Relaxed point defects in FeGa2Ni9 (P-3m1)

Each is one defect in a periodic cell, named by the atoms that it adds and removes. Nearby atoms may have rearranged, and its site needn't be the most stable one. Unless it was free, the lattice is the bulk crystal's, which may come from another functional.

One interstitial H atom (Fe3Ga6HNi27, net moment 21.1 μB), relaxed in r2SCAN with the lattice free:
37
Lattice="4.9993 0 -12.2578 -2.4996 -4.3295 -12.2578 0 0 -18.3867" pbc="T T T"
Ni 1.283 -3.628 -34.756
Ni 2.527 -2.908 -32.698
Ni 1.279 -2.176 -30.66
Ni -1.23 -3.627 -28.617
Ni 1.263 -3.614 -28.642
Ga 2.528 -1.447 -28.626
Ga 0.018 -2.894 -26.559
Ni 3.784 -0.733 -26.559
Ni 2.526 -2.885 -26.543
Ni -1.228 -2.177 -24.531
Ni 1.276 -2.179 -24.528
Ni 2.526 -0.018 -24.531
Ni -1.233 -3.625 -22.498
Ni 1.283 -3.625 -22.488
Ni 0.025 -1.473 -22.514
Ga 2.533 -1.464 -22.497
Ga 0.024 -2.911 -20.431
Ni 2.524 -2.91 -20.43
Ni 1.289 -0.744 -20.415
Ni 3.781 -0.731 -20.44
Ni -1.224 -2.179 -18.4
Ni 1.272 -2.182 -18.397
Fe 0.026 -0.014 -18.372
Ni 2.526 -0.014 -18.4
Ni -1.21 -3.615 -16.385
Ga 2.516 -1.461 -16.369
Ni 0.025 -1.45 -16.359
Ga 0.036 -2.897 -14.302
Ni 1.269 -0.73 -14.301
Ni 3.762 -0.743 -14.286
Ni -1.22 -2.181 -12.269
Fe 0.026 -0.014 -12.271
Ni 2.525 -0.01 -12.269
Ni 0.028 -1.448 -10.24
Ni 1.269 -0.733 -8.182
Fe 0.026 -0.014 -6.169
H 0.026 -0.014 -3.077
